Relaxed structures from a DFT study of Fe on Pt's site in free-standing monolayer 1T-PtSe2

They can include metastable forms and reference structures, such as a clean host or a free molecule. Learned potentials proposed many of the starting structures, and made any amorphous part.

A slab (FePt24Se50, charge +2, net moment 2 μB), relaxed in r2SCAN+rVV10:
75
Lattice="18.4222 0 0 -9.2111 15.9541 0 0 0 19" pbc="T T F"
Se 1.791 1.031 8.19
Se 9.22 1.047 8.177
Se 12.924 1.048 8.168
Se 16.625 1.036 8.157
Se 5.513 1.054 8.177
Se 0.012 4.25 8.169
Se 3.678 4.236 8.18
Se 7.374 4.246 8.172
Se 11.068 4.246 8.164
Se 14.765 4.24 8.166
Se -1.826 7.443 8.175
Se 1.848 7.44 8.178
Se 5.53 7.445 8.182
Se 9.221 7.446 8.171
Se 12.914 7.448 8.177
Se -3.679 10.641 8.175
Se 0.006 10.633 8.179
Se 3.692 10.636 8.179
Se 7.381 10.654 8.18
Se 11.055 10.653 8.174
Se -5.526 13.828 8.166
Se -1.843 13.82 8.175
Se 1.853 13.814 8.176
Se 5.536 13.821 8.171
Se 9.213 13.878 8.174
Pt 3.667 0 9.502
Pt 7.362 -0.001 9.503
Pt -1.827 3.173 9.494
Pt 1.839 3.174 9.505
Pt 5.53 3.187 9.502
Pt 9.221 3.185 9.497
Pt 12.909 3.184 9.488
Pt -3.671 6.37 9.498
Pt 0.006 6.377 9.505
Pt 3.686 6.371 9.504
Pt 7.376 6.378 9.501
Pt 11.063 6.377 9.497
Pt -5.529 9.58 9.502
Pt -1.843 9.573 9.504
Pt 1.845 9.571 9.505
Pt 5.538 9.579 9.504
Pt 9.216 9.573 9.5
Pt -7.378 12.778 9.499
Pt -3.69 12.767 9.505
Pt 0 12.764 9.505
Pt 3.692 12.761 9.508
Pt 7.381 12.775 9.506
Pt 1.861 15.95 9.499
Pt 5.55 15.95 9.498
Fe 9.179 15.951 9.498
Se 0.001 2.071 10.826
Se 3.686 2.127 10.838
Se 7.371 2.132 10.829
Se 11.066 2.13 10.822
Se 14.746 2.124 10.827
Se -1.835 5.294 10.825
Se 1.841 5.299 10.829
Se 5.532 5.314 10.83
Se 9.216 5.316 10.823
Se 12.9 5.307 10.821
Se -3.693 8.502 10.824
Se -0.002 8.505 10.832
Se 3.692 8.506 10.824
Se 7.376 8.508 10.83
Se 11.049 8.506 10.827
Se -5.545 11.715 10.828
Se -1.851 11.705 10.833
Se 1.844 11.704 10.833
Se 5.544 11.712 10.831
Se 9.214 11.7 10.837
Se -7.425 14.922 10.814
Se -3.704 14.9 10.829
Se 0.003 14.902 10.824
Se 3.709 14.897 10.828
Se 7.41 14.914 10.843

A slab (FePt24Se50, charge +2), relaxed in r2SCAN+rVV10:
75
Lattice="18.4222 0 0 -9.2111 15.9541 0 0 0 19" pbc="T T F"
Se 1.754 1.019 8.034
Se 0.01 4.225 8.027
Se 3.668 4.254 8.043
Se -1.841 7.443 8.043
Se 7.36 10.65 8.042
Se 1.844 13.827 8.041
Se 5.554 13.832 8.025
Se 9.204 13.925 8.031
Se 16.825 0.921 8.129
Se 5.436 1.044 8.083
Se 12.978 1.035 8.084
Se 9.202 1.052 8.061
Se 7.366 4.243 8.062
Se 11.097 4.23 8.078
Se 14.805 4.197 8.085
Se 1.836 7.445 8.054
Se 5.52 7.449 8.066
Se 9.22 7.454 8.063
Se 12.902 7.459 8.063
Se -0.006 10.639 8.055
Se 3.68 10.641 8.053
Se -3.699 10.665 8.062
Se 11.025 10.727 8.085
Se -1.875 13.825 8.061
Se -5.575 13.856 8.083
Pt 1.832 3.142 9.348
Pt 7.403 12.797 9.345
Pt 7.331 0.007 9.377
Pt 11.076 0.003 9.366
Pt -1.754 3.098 9.398
Pt 5.504 3.188 9.375
Pt 9.221 3.185 9.383
Pt 12.948 3.16 9.411
Pt -0.006 6.36 9.361
Pt 3.674 6.375 9.379
Pt 7.371 6.381 9.382
Pt 11.064 6.377 9.384
Pt 14.747 6.36 9.368
Pt -1.853 9.572 9.371
Pt 1.838 9.575 9.378
Pt 5.527 9.585 9.378
Pt 9.202 9.595 9.375
Pt 12.87 9.603 9.378
Pt -3.708 12.777 9.404
Pt -0.005 12.773 9.37
Pt 3.698 12.779 9.36
Pt -7.415 12.852 9.448
Pt 5.648 15.922 9.397
Pt -5.623 15.951 9.449
Fe -8.843 15.738 9.503
Se 0.073 1.95 10.682
Se 3.655 2.139 10.74
Se 7.357 2.136 10.702
Se 11.071 2.122 10.707
Se 14.809 2.085 10.737
Se -1.834 5.266 10.678
Se 1.828 5.277 10.686
Se 5.525 5.309 10.695
Se 9.219 5.314 10.704
Se 12.909 5.305 10.708
Se -3.707 8.501 10.679
Se -0.012 8.493 10.688
Se 3.685 8.508 10.7
Se 7.376 8.516 10.695
Se 11.04 8.517 10.703
Se -5.563 11.72 10.722
Se -1.851 11.704 10.701
Se 1.849 11.717 10.688
Se 5.554 11.733 10.685
Se 9.184 11.722 10.739
Se -3.717 14.912 10.722
Se -0.004 14.914 10.678
Se 3.731 14.91 10.677
Se 7.556 14.915 10.681
Se -7.339 14.877 10.975

A slab (FePt24Se50, charge +2, net moment 2 μB), relaxed in r2SCAN+rVV10:
75
Lattice="18.4222 0 0 -9.2111 15.9541 0 0 0 19" pbc="T T F"
Se 1.789 1.033 8.18
Se 16.624 1.035 8.179
Se 5.504 1.058 8.175
Se 9.209 1.058 8.181
Se 12.913 1.061 8.183
Se -0.004 4.25 8.169
Se 3.663 4.243 8.174
Se 14.748 4.242 8.179
Se 7.359 4.255 8.17
Se 11.053 4.256 8.174
Se -1.84 7.443 8.177
Se 1.833 7.445 8.177
Se 5.512 7.456 8.177
Se 9.207 7.454 8.166
Se 12.902 7.452 8.179
Se -3.681 10.642 8.174
Se -0.001 10.637 8.181
Se 3.679 10.647 8.179
Se 7.369 10.662 8.171
Se 11.05 10.659 8.168
Se -5.527 13.83 8.166
Se -1.845 13.825 8.176
Se 1.846 13.827 8.181
Se 5.525 13.833 8.174
Se 9.209 13.876 8.16
Pt 7.358 -0.001 9.501
Pt 11.063 0.001 9.507
Pt 14.754 0.001 9.509
Pt 1.832 3.171 9.5
Pt 5.521 3.188 9.497
Pt 9.208 3.191 9.501
Pt 12.896 3.191 9.505
Pt 16.586 3.172 9.503
Pt -3.68 6.372 9.505
Pt 0 6.372 9.506
Pt 3.679 6.372 9.503
Pt 7.366 6.385 9.497
Pt 11.052 6.386 9.499
Pt -5.53 9.584 9.498
Pt -1.841 9.568 9.504
Pt 1.845 9.569 9.508
Pt 5.533 9.585 9.503
Pt 9.212 9.58 9.491
Pt -7.375 12.779 9.494
Pt -3.684 12.764 9.502
Pt 0.003 12.763 9.506
Pt 3.689 12.767 9.513
Pt 7.379 12.781 9.5
Fe 9.204 15.928 9.497
Pt -5.544 15.952 9.5
Se 0.001 2.059 10.816
Se 3.684 2.121 10.834
Se 7.366 2.127 10.827
Se 11.056 2.13 10.832
Se 14.74 2.125 10.84
Se -1.837 5.293 10.83
Se 1.842 5.291 10.829
Se 5.533 5.31 10.828
Se 9.213 5.317 10.823
Se 12.893 5.314 10.83
Se -3.69 8.503 10.824
Se 0.004 8.496 10.835
Se 3.699 8.501 10.829
Se 7.381 8.51 10.825
Se 11.05 8.513 10.823
Se -5.539 11.713 10.823
Se -1.843 11.697 10.832
Se 1.851 11.698 10.838
Se 5.55 11.713 10.831
Se 9.216 11.702 10.83
Se -7.413 14.913 10.827
Se -3.701 14.893 10.825
Se 0.001 14.896 10.826
Se 3.705 14.897 10.835
Se 7.415 14.913 10.836

A slab (FePt24Se50, net moment 2 μB), relaxed in r2SCAN+rVV10:
75
Lattice="18.4222 0 0 -9.2111 15.9541 0 0 0 19" pbc="T T F"
Se 1.786 1.043 8.176
Se 16.638 1.043 8.176
Se 5.503 1.057 8.18
Se 9.211 1.057 8.181
Se 12.92 1.057 8.179
Se 3.675 4.247 8.174
Se 7.366 4.25 8.177
Se 14.747 4.247 8.174
Se 0 4.251 8.171
Se 11.058 4.25 8.177
Se -1.841 7.445 8.176
Se 1.841 7.445 8.176
Se 5.525 7.447 8.178
Se 9.212 7.448 8.178
Se 12.898 7.447 8.178
Se -3.687 10.64 8.178
Se 0 10.638 8.178
Se 3.687 10.64 8.178
Se 7.373 10.648 8.179
Se 11.051 10.649 8.18
Se -5.538 13.83 8.177
Se -1.848 13.827 8.176
Se 1.848 13.827 8.176
Se 5.538 13.83 8.176
Se 9.212 13.88 8.193
Fe 0.001 0.001 9.499
Pt 3.65 0 9.5
Pt 7.356 0 9.499
Pt 11.067 0 9.499
Pt 14.773 0 9.499
Pt -1.83 3.173 9.495
Pt 1.831 3.173 9.495
Pt 5.519 3.187 9.499
Pt 9.212 3.188 9.5
Pt 12.904 3.187 9.499
Pt -3.68 6.376 9.499
Pt 0 6.377 9.499
Pt 3.681 6.376 9.498
Pt 7.368 6.381 9.499
Pt 11.055 6.381 9.5
Pt -5.53 9.578 9.501
Pt -1.843 9.573 9.5
Pt 1.844 9.574 9.5
Pt 5.531 9.578 9.501
Pt 9.211 9.577 9.501
Pt -7.38 12.781 9.505
Pt -3.692 12.767 9.5
Pt 0 12.767 9.499
Pt 3.692 12.767 9.5
Pt 7.381 12.781 9.503
Se 0.001 2.076 10.808
Se 3.673 2.124 10.824
Se 7.364 2.127 10.823
Se 11.06 2.127 10.823
Se 14.751 2.124 10.823
Se -1.839 5.305 10.82
Se 1.839 5.305 10.82
Se 5.524 5.314 10.821
Se 9.212 5.316 10.821
Se 12.899 5.314 10.821
Se -3.686 8.507 10.821
Se 0 8.506 10.822
Se 3.687 8.507 10.821
Se 7.37 8.509 10.823
Se 11.052 8.509 10.823
Se -5.536 11.707 10.825
Se -1.846 11.704 10.823
Se 1.846 11.705 10.822
Se 5.537 11.708 10.824
Se 9.211 11.705 10.829
Se -7.426 14.913 10.824
Se -3.708 14.897 10.82
Se 0.001 14.897 10.817
Se 3.709 14.898 10.819
Se 7.426 14.912 10.822

A slab (FePt24Se50, net moment 4 μB), relaxed in r2SCAN+rVV10:
75
Lattice="18.4222 0 0 -9.2111 15.9541 0 0 0 19" pbc="T T F"
Se 16.508 1.105 8.073
Se 1.82 1.027 8.181
Se 5.512 1.06 8.172
Se 9.21 1.061 8.169
Se 12.902 1.056 8.164
Se 0.002 4.25 8.161
Se 3.674 4.241 8.173
Se 7.362 4.254 8.17
Se 11.051 4.256 8.163
Se 14.746 4.254 8.163
Se -1.841 7.445 8.173
Se 1.841 7.443 8.169
Se 5.522 7.449 8.174
Se 12.897 7.448 8.169
Se 9.208 7.451 8.169
Se -3.684 10.641 8.181
Se 0.001 10.636 8.175
Se 3.686 10.639 8.169
Se 7.375 10.653 8.173
Se 11.05 10.65 8.171
Se -5.527 13.828 8.19
Se -1.846 13.823 8.181
Se 1.844 13.826 8.173
Se 5.531 13.828 8.162
Se 9.231 13.855 8.169
Pt 7.363 -0.001 9.497
Pt 11.059 0.001 9.492
Pt 14.751 0.005 9.479
Pt 1.834 3.177 9.493
Pt 5.521 3.188 9.496
Pt 9.209 3.191 9.49
Pt 12.897 3.19 9.48
Pt 16.582 3.177 9.477
Pt -3.683 6.377 9.492
Pt 0 6.376 9.492
Pt 3.68 6.373 9.493
Pt 7.366 6.383 9.493
Pt 11.053 6.383 9.49
Pt -5.529 9.578 9.498
Pt -1.841 9.571 9.499
Pt 1.845 9.571 9.495
Pt 5.532 9.582 9.494
Pt 9.211 9.579 9.495
Pt -7.371 12.777 9.512
Pt -3.686 12.764 9.511
Pt 0.002 12.763 9.499
Pt 3.69 12.766 9.493
Pt 7.377 12.776 9.493
Pt -5.539 15.948 9.514
Fe 9.217 15.937 9.499
Se -0.019 2.091 10.803
Se 3.679 2.128 10.827
Se 7.367 2.128 10.816
Se 11.057 2.13 10.809
Se 14.74 2.127 10.801
Se -1.838 5.306 10.817
Se 1.836 5.301 10.813
Se 5.525 5.316 10.818
Se 9.21 5.319 10.814
Se 12.895 5.314 10.809
Se -3.686 8.508 10.821
Se 0.003 8.503 10.818
Se 3.69 8.506 10.813
Se 7.371 8.512 10.818
Se 11.051 8.51 10.816
Se -5.536 11.701 10.827
Se -1.839 11.698 10.828
Se 1.849 11.7 10.819
Se 5.539 11.714 10.814
Se 9.208 11.704 10.826
Se -3.689 14.898 10.827
Se 0.001 14.893 10.821
Se 3.697 14.893 10.818
Se 7.387 14.922 10.812
Se -7.291 14.845 10.927

A slab (FePt24Se50, net moment 6 μB), relaxed in r2SCAN+rVV10:
75
Lattice="18.4222 0 0 -9.2111 15.9541 0 0 0 19" pbc="T T F"
Se 1.872 1.117 8.113
Se 16.517 1.103 8.053
Se 9.185 13.776 8.125
Se 12.918 1.047 8.162
Se 5.49 1.057 8.188
Se 9.209 1.055 8.176
Se 7.373 4.244 8.175
Se 11.065 4.245 8.173
Se 14.757 4.247 8.159
Se 0.018 4.262 8.156
Se 3.688 4.26 8.168
Se 5.532 7.443 8.17
Se 9.22 7.443 8.176
Se 12.899 7.449 8.176
Se -1.842 7.451 8.174
Se 1.843 7.452 8.178
Se -0.008 10.642 8.178
Se 3.682 10.634 8.181
Se 7.369 10.632 8.175
Se -3.699 10.652 8.186
Se 11.041 10.663 8.192
Se -5.57 13.846 8.202
Se -1.865 13.83 8.184
Se 1.842 13.823 8.176
Se 5.537 13.808 8.165
Pt 3.63 0.012 9.531
Pt 7.351 0.003 9.504
Pt -1.808 3.161 9.462
Pt 1.846 3.202 9.493
Pt 5.521 3.191 9.499
Pt 9.219 3.183 9.498
Pt 12.921 3.176 9.484
Pt -3.674 6.371 9.493
Pt 0.003 6.382 9.495
Pt 3.686 6.385 9.498
Pt 7.374 6.376 9.495
Pt 11.062 6.374 9.498
Pt -1.851 9.578 9.5
Pt 1.837 9.577 9.503
Pt 5.526 9.569 9.501
Pt 9.208 9.57 9.504
Pt 12.885 9.581 9.506
Pt -3.71 12.776 9.515
Pt -0.009 12.769 9.5
Pt 3.689 12.762 9.5
Pt 7.365 12.752 9.507
Pt 11.02 12.79 9.537
Pt 1.859 15.95 9.495
Pt 5.578 15.941 9.47
Fe 9.207 15.95 9.5
Se 3.673 2.145 10.834
Se 7.368 2.13 10.822
Se 11.074 2.123 10.814
Se 14.78 2.107 10.798
Se -1.829 5.288 10.807
Se 1.842 5.323 10.824
Se 5.529 5.319 10.818
Se 9.218 5.311 10.82
Se 12.91 5.301 10.813
Se -3.688 8.503 10.823
Se -0.009 8.51 10.823
Se 3.679 8.511 10.828
Se 7.367 8.5 10.821
Se 11.052 8.501 10.825
Se -5.546 11.705 10.841
Se -1.854 11.708 10.825
Se 1.837 11.708 10.824
Se 5.523 11.694 10.831
Se 9.194 11.69 10.843
Se -3.707 14.905 10.836
Se 0.001 14.898 10.822
Se 3.719 14.896 10.811
Se 0.027 2.174 10.873
Se -7.307 14.847 10.947
Se 7.336 14.836 10.889

A slab (FePt24Se50, charge +1, net moment 3 μB), relaxed in r2SCAN+rVV10:
75
Lattice="18.4222 0 0 -9.2111 15.9541 0 0 0 19" pbc="T T F"
Se 1.792 1.033 8.181
Se 16.63 1.033 8.181
Se 5.505 1.055 8.177
Se 9.211 1.052 8.179
Se 12.917 1.055 8.178
Se 3.668 4.242 8.176
Se 14.754 4.242 8.176
Se 0 4.252 8.172
Se 7.363 4.251 8.168
Se 11.059 4.251 8.169
Se -1.837 7.445 8.184
Se 1.836 7.446 8.184
Se 5.517 7.452 8.18
Se 9.211 7.451 8.167
Se 12.905 7.452 8.18
Se -3.682 10.642 8.184
Se 0 10.636 8.192
Se 3.681 10.642 8.185
Se 7.371 10.656 8.175
Se 11.05 10.657 8.175
Se -5.529 13.828 8.173
Se -1.847 13.821 8.185
Se 1.846 13.821 8.185
Se 5.528 13.828 8.173
Se 9.211 13.874 8.164
Pt 3.665 -0.001 9.503
Pt 7.357 0 9.501
Pt 11.065 0 9.501
Pt 14.757 -0.001 9.503
Pt -1.833 3.174 9.499
Pt 1.833 3.174 9.499
Pt 5.522 3.188 9.494
Pt 9.211 3.189 9.492
Pt 12.9 3.188 9.495
Pt -3.679 6.373 9.502
Pt 0 6.377 9.508
Pt 3.679 6.373 9.501
Pt 7.367 6.382 9.492
Pt 11.055 6.382 9.492
Pt -5.533 9.583 9.501
Pt -1.844 9.572 9.511
Pt 1.843 9.572 9.511
Pt 5.532 9.583 9.502
Pt 9.211 9.577 9.492
Pt -7.379 12.779 9.5
Pt -3.689 12.766 9.51
Pt 0 12.765 9.511
Pt 3.689 12.766 9.511
Pt 7.378 12.778 9.499
Fe 9.211 15.929 9.498
Se 0 2.063 10.812
Se 3.682 2.126 10.83
Se 7.365 2.132 10.819
Se 11.057 2.132 10.819
Se 14.741 2.125 10.83
Se -1.839 5.296 10.825
Se 1.839 5.297 10.825
Se 5.529 5.312 10.818
Se 9.211 5.318 10.811
Se 12.893 5.312 10.819
Se -3.695 8.504 10.823
Se -0.001 8.502 10.834
Se 3.694 8.504 10.823
Se 7.376 8.509 10.818
Se 11.046 8.51 10.818
Se -5.545 11.714 10.826
Se -1.848 11.703 10.835
Se 1.847 11.703 10.836
Se 5.545 11.714 10.826
Se 9.211 11.701 10.829
Se -7.416 14.916 10.83
Se -3.704 14.899 10.827
Se 0 14.902 10.823
Se 3.704 14.899 10.827
Se 7.415 14.914 10.83

A slab (FePt24Se50, charge +1, net moment 1 μB), relaxed in r2SCAN+rVV10:
75
Lattice="18.4222 0 0 -9.2111 15.9541 0 0 0 19" pbc="T T F"
Se 1.79 1.047 8.186
Se 16.635 1.024 8.152
Se 5.5 1.06 8.181
Se 9.207 1.058 8.175
Se 12.914 1.057 8.164
Se 14.759 4.239 8.167
Se 0.01 4.252 8.158
Se 3.676 4.253 8.172
Se 7.367 4.251 8.172
Se 11.062 4.254 8.174
Se -1.841 7.446 8.169
Se 1.84 7.449 8.174
Se 5.525 7.447 8.174
Se 9.215 7.453 8.176
Se 12.9 7.456 8.181
Se -3.696 10.649 8.178
Se -0.006 10.639 8.176
Se 3.681 10.637 8.176
Se 7.368 10.643 8.175
Se 11.04 10.67 8.19
Se -5.554 13.844 8.186
Se -1.858 13.829 8.178
Se 1.843 13.825 8.172
Se 5.531 13.821 8.161
Se 9.189 13.888 8.177
Pt 3.65 0.008 9.517
Pt 7.356 0.001 9.502
Pt 11.067 -0.001 9.493
Pt -1.813 3.156 9.478
Pt 1.836 3.18 9.497
Pt 5.521 3.19 9.499
Pt 9.215 3.187 9.497
Pt 12.912 3.182 9.491
Pt -3.675 6.368 9.493
Pt 0.002 6.375 9.492
Pt 3.683 6.379 9.498
Pt 7.372 6.379 9.496
Pt 11.059 6.382 9.501
Pt -5.536 9.587 9.506
Pt -1.848 9.573 9.497
Pt 1.839 9.574 9.502
Pt 5.527 9.574 9.501
Pt 9.208 9.578 9.507
Pt -3.701 12.772 9.507
Pt -0.004 12.767 9.498
Pt 3.69 12.763 9.498
Pt 7.375 12.772 9.501
Pt 11.023 12.798 9.52
Fe -9.21 15.949 9.499
Pt 5.563 15.946 9.48
Se 0.02 2.062 10.818
Se 3.68 2.133 10.836
Se 7.369 2.128 10.823
Se 11.068 2.124 10.818
Se 14.766 2.109 10.811
Se -1.829 5.284 10.81
Se 1.843 5.309 10.823
Se 5.53 5.316 10.822
Se 9.217 5.313 10.821
Se 12.906 5.305 10.821
Se -3.689 8.5 10.818
Se -0.004 8.501 10.822
Se 3.686 8.506 10.825
Se 7.371 8.503 10.825
Se 11.052 8.508 10.83
Se -5.549 11.717 10.831
Se -1.85 11.701 10.824
Se 1.844 11.703 10.825
Se 5.535 11.7 10.826
Se 9.201 11.702 10.841
Se -7.421 14.93 10.848
Se -3.7 14.898 10.833
Se 0.005 14.896 10.819
Se 3.711 14.894 10.814
Se 7.421 14.903 10.813

A slab (FePt24Se50, charge +1, net moment 5 μB), relaxed in r2SCAN+rVV10:
75
Lattice="18.4222 0 0 -9.2111 15.9541 0 0 0 19" pbc="T T F"
Se 16.374 1.182 7.931
Se 9.201 1.054 8.129
Se 12.888 1.057 8.093
Se 0.016 4.244 8.106
Se 3.663 4.231 8.148
Se 7.351 4.248 8.132
Se 11.043 4.261 8.106
Se 14.739 4.266 8.094
Se -1.837 7.45 8.132
Se 1.841 7.445 8.135
Se 5.517 7.451 8.14
Se 9.208 7.464 8.133
Se 12.899 7.459 8.13
Se 3.685 10.637 8.136
Se 7.379 10.666 8.149
Se 1.841 13.82 8.132
Se 5.544 13.818 8.107
Se 1.779 0.998 8.193
Se 5.476 1.045 8.167
Se -0.001 10.637 8.15
Se -3.684 10.653 8.162
Se 11.045 10.689 8.168
Se -5.534 13.83 8.202
Se -1.857 13.817 8.161
Se 9.236 13.912 8.192
Pt 11.063 -0.001 9.445
Pt 14.764 0.019 9.391
Pt 9.208 3.19 9.444
Pt 12.896 3.191 9.412
Pt 16.576 3.158 9.39
Pt -3.679 6.374 9.446
Pt 0.002 6.37 9.448
Pt 11.052 6.384 9.445
Pt 3.695 12.768 9.448
Pt 7.358 0.001 9.469
Pt 1.826 3.167 9.47
Pt 5.515 3.186 9.471
Pt 3.678 6.371 9.46
Pt 7.365 6.384 9.453
Pt -5.532 9.581 9.47
Pt -1.841 9.57 9.472
Pt 1.846 9.571 9.464
Pt 5.533 9.583 9.461
Pt 9.21 9.584 9.472
Pt -7.368 12.785 9.542
Pt -3.684 12.763 9.511
Pt 0.003 12.764 9.471
Pt 7.381 12.788 9.472
Pt -5.546 15.942 9.542
Fe -8.956 15.804 9.714
Se 14.738 2.128 10.739
Se -0.035 2.057 10.755
Se 3.674 2.142 10.826
Se 7.372 2.134 10.784
Se 11.065 2.135 10.755
Se -1.834 5.275 10.758
Se 1.831 5.297 10.778
Se 5.528 5.316 10.782
Se 9.212 5.317 10.767
Se 12.894 5.304 10.756
Se -3.691 8.494 10.782
Se 0.003 8.491 10.784
Se 3.693 8.504 10.778
Se 7.371 8.508 10.783
Se 11.049 8.502 10.785
Se -5.529 11.682 10.829
Se -1.829 11.692 10.811
Se 1.859 11.706 10.784
Se 5.54 11.72 10.779
Se 9.194 11.701 10.828
Se -3.67 14.902 10.828
Se 0.009 14.904 10.78
Se 3.725 14.905 10.758
Se 7.41 14.956 10.758
Se -7.186 14.785 11.069

A slab (FePt24Se50, charge +1, net moment 5 μB), relaxed in HSE06:
75
Lattice="18.4601 0 0 -9.23 15.9869 0 0 0 19" pbc="T T F"
Se 16.396 1.191 7.949
Se 12.912 1.061 8.118
Se 0.015 4.259 8.13
Se 11.066 4.269 8.129
Se 14.767 4.275 8.118
Se 5.55 13.844 8.131
Se 1.803 1.017 8.205
Se 5.492 1.046 8.19
Se 9.221 1.053 8.156
Se 3.675 4.244 8.168
Se 7.369 4.256 8.152
Se -1.841 7.467 8.161
Se 1.845 7.462 8.161
Se 5.53 7.466 8.159
Se 9.229 7.477 8.152
Se 12.928 7.474 8.156
Se -3.689 10.675 8.191
Se -0.002 10.659 8.179
Se 3.69 10.659 8.161
Se 7.392 10.682 8.168
Se 11.07 10.707 8.191
Se -1.859 13.844 8.191
Se 1.843 13.848 8.161
Se -5.54 13.857 8.229
Se 9.251 13.916 8.205
Pt 14.785 0.02 9.394
Pt 9.227 3.197 9.445
Pt 12.919 3.199 9.416
Pt 16.605 3.172 9.393
Pt 11.075 6.397 9.445
Pt 7.376 0 9.475
Pt 11.083 -0.001 9.451
Pt 1.836 3.183 9.47
Pt 5.53 3.195 9.47
Pt -3.687 6.389 9.451
Pt 0.002 6.386 9.453
Pt 3.688 6.387 9.461
Pt 7.382 6.396 9.451
Pt -5.542 9.599 9.475
Pt -1.844 9.589 9.48
Pt 1.849 9.59 9.47
Pt 5.543 9.599 9.461
Pt 9.228 9.601 9.47
Pt -7.379 12.804 9.545
Pt -3.689 12.787 9.519
Pt 0.003 12.789 9.48
Pt 3.701 12.792 9.454
Pt 7.392 12.805 9.471
Pt -5.548 15.975 9.545
Fe -8.986 15.845 9.701
Se -0.029 2.088 10.745
Se 11.086 2.141 10.737
Se 14.765 2.133 10.72
Se -1.838 5.288 10.741
Se 9.231 5.328 10.745
Se 12.919 5.315 10.737
Se 3.731 14.935 10.741
Se 7.405 14.967 10.747
Se 3.687 2.15 10.804
Se 7.388 2.14 10.764
Se 1.84 5.312 10.759
Se 5.542 5.329 10.759
Se -3.698 8.511 10.766
Se 0.004 8.509 10.769
Se 3.702 8.521 10.76
Se 7.386 8.523 10.759
Se 11.071 8.518 10.764
Se -5.541 11.706 10.813
Se -1.832 11.716 10.798
Se 1.863 11.728 10.769
Se 5.55 11.738 10.76
Se 9.212 11.719 10.804
Se -3.678 14.932 10.812
Se 0.01 14.934 10.766
Se -7.191 14.809 11.051

A slab (FePt24Se50, charge +1, net moment 3 μB), relaxed in HSE06:
75
Lattice="18.4601 0 0 -9.23 15.9869 0 0 0 19" pbc="T T F"
Se 16.645 1.049 8.214
Se 1.823 1.052 8.192
Se 5.518 1.06 8.2
Se 9.227 1.058 8.2
Se 12.937 1.061 8.201
Se -0.004 4.273 8.191
Se 3.674 4.259 8.196
Se 7.376 4.264 8.184
Se 11.079 4.264 8.185
Se 14.78 4.258 8.199
Se -1.843 7.469 8.209
Se 1.837 7.469 8.208
Se 5.525 7.471 8.198
Se 9.228 7.469 8.182
Se 12.93 7.471 8.199
Se -3.689 10.668 8.211
Se -0.003 10.663 8.22
Se 3.684 10.668 8.209
Se 7.38 10.68 8.194
Se 11.075 10.681 8.195
Se -5.535 13.858 8.2
Se -1.85 13.852 8.212
Se 1.844 13.853 8.211
Se 5.53 13.859 8.196
Se 9.23 13.86 8.157
Pt 3.681 0.003 9.508
Pt 7.375 0.004 9.504
Pt 11.08 0.004 9.504
Pt 14.775 0.004 9.507
Pt -1.844 3.194 9.502
Pt 1.839 3.193 9.498
Pt 5.534 3.201 9.491
Pt 9.227 3.201 9.488
Pt 12.92 3.201 9.494
Pt -3.692 6.395 9.502
Pt -0.003 6.398 9.51
Pt 3.686 6.394 9.5
Pt 7.381 6.399 9.486
Pt 11.074 6.4 9.487
Pt -5.544 9.603 9.502
Pt -1.849 9.597 9.517
Pt 1.844 9.596 9.516
Pt 5.539 9.602 9.5
Pt 9.227 9.598 9.487
Pt -7.391 12.801 9.501
Pt -3.696 12.795 9.516
Pt -0.002 12.795 9.518
Pt 3.691 12.795 9.513
Pt 7.387 12.801 9.497
Fe 9.255 15.932 9.502
Se -0.001 2.095 10.787
Se 3.692 2.14 10.809
Se 7.38 2.144 10.795
Se 11.074 2.143 10.796
Se 14.762 2.14 10.812
Se -1.848 5.316 10.805
Se 1.843 5.314 10.803
Se 5.541 5.33 10.793
Se 9.227 5.334 10.784
Se 12.913 5.33 10.795
Se -3.705 8.525 10.805
Se -0.002 8.524 10.819
Se 3.7 8.525 10.804
Se 7.389 8.528 10.791
Se 11.066 8.528 10.792
Se -5.558 11.737 10.808
Se -1.853 11.73 10.822
Se 1.849 11.73 10.821
Se 5.553 11.738 10.805
Se 9.227 11.723 10.803
Se -7.391 14.924 10.843
Se -3.709 14.935 10.81
Se -0.003 14.938 10.806
Se 3.705 14.934 10.808
Se 7.404 14.932 10.818

A slab (FePt24Se50, charge +1, net moment 3 μB), relaxed in HSE06:
75
Lattice="18.4601 0 0 -9.23 15.9869 0 0 0 19" pbc="T T F"
Se 16.644 1.049 8.195
Se 1.832 1.054 8.178
Se 5.524 1.055 8.194
Se 9.232 1.052 8.196
Se 12.941 1.056 8.196
Se 0.001 4.267 8.192
Se 3.678 4.253 8.194
Se 7.381 4.259 8.18
Se 11.083 4.259 8.181
Se 14.786 4.252 8.196
Se -1.838 7.463 8.207
Se 1.841 7.463 8.206
Se 5.529 7.466 8.195
Se 9.232 7.465 8.18
Se 12.935 7.466 8.196
Se -3.684 10.662 8.207
Se 0.002 10.657 8.216
Se 3.688 10.661 8.206
Se 7.385 10.675 8.193
Se 11.078 10.676 8.194
Se -1.845 13.847 8.207
Se 1.848 13.847 8.207
Se -5.532 13.852 8.194
Se 5.535 13.852 8.191
Se 9.233 13.873 8.176
Pt 3.684 -0.001 9.499
Pt 7.379 -0.001 9.499
Pt 11.084 -0.001 9.499
Pt 14.78 -0.002 9.5
Pt -1.839 3.188 9.5
Pt 1.843 3.188 9.497
Pt 5.539 3.196 9.487
Pt 9.232 3.196 9.484
Pt 12.925 3.195 9.489
Pt -3.687 6.388 9.499
Pt 0.002 6.392 9.509
Pt 3.691 6.388 9.498
Pt 7.385 6.394 9.483
Pt 11.078 6.394 9.484
Pt -5.54 9.597 9.499
Pt -1.845 9.591 9.514
Pt 1.848 9.591 9.513
Pt 5.543 9.597 9.498
Pt 9.232 9.592 9.487
Pt -7.387 12.797 9.499
Pt -3.692 12.789 9.51
Pt 0.002 12.789 9.514
Pt 3.695 12.789 9.509
Pt 7.391 12.796 9.496
Fe -9.208 15.973 9.497
Se 0.004 2.102 10.806
Se 3.698 2.133 10.804
Se 7.385 2.138 10.79
Se 11.078 2.138 10.791
Se 14.766 2.133 10.807
Se -1.844 5.309 10.803
Se 1.848 5.309 10.802
Se 5.546 5.324 10.79
Se 9.232 5.328 10.781
Se 12.918 5.324 10.791
Se -3.701 8.519 10.802
Se 0.002 8.519 10.817
Se 3.704 8.519 10.801
Se 7.393 8.523 10.79
Se 11.071 8.523 10.79
Se -5.553 11.732 10.803
Se -1.849 11.725 10.817
Se 1.853 11.726 10.816
Se 5.557 11.732 10.802
Se 9.231 11.718 10.803
Se -7.397 14.928 10.824
Se -3.707 14.93 10.803
Se 0.002 14.932 10.802
Se 3.71 14.929 10.802
Se 7.411 14.932 10.806
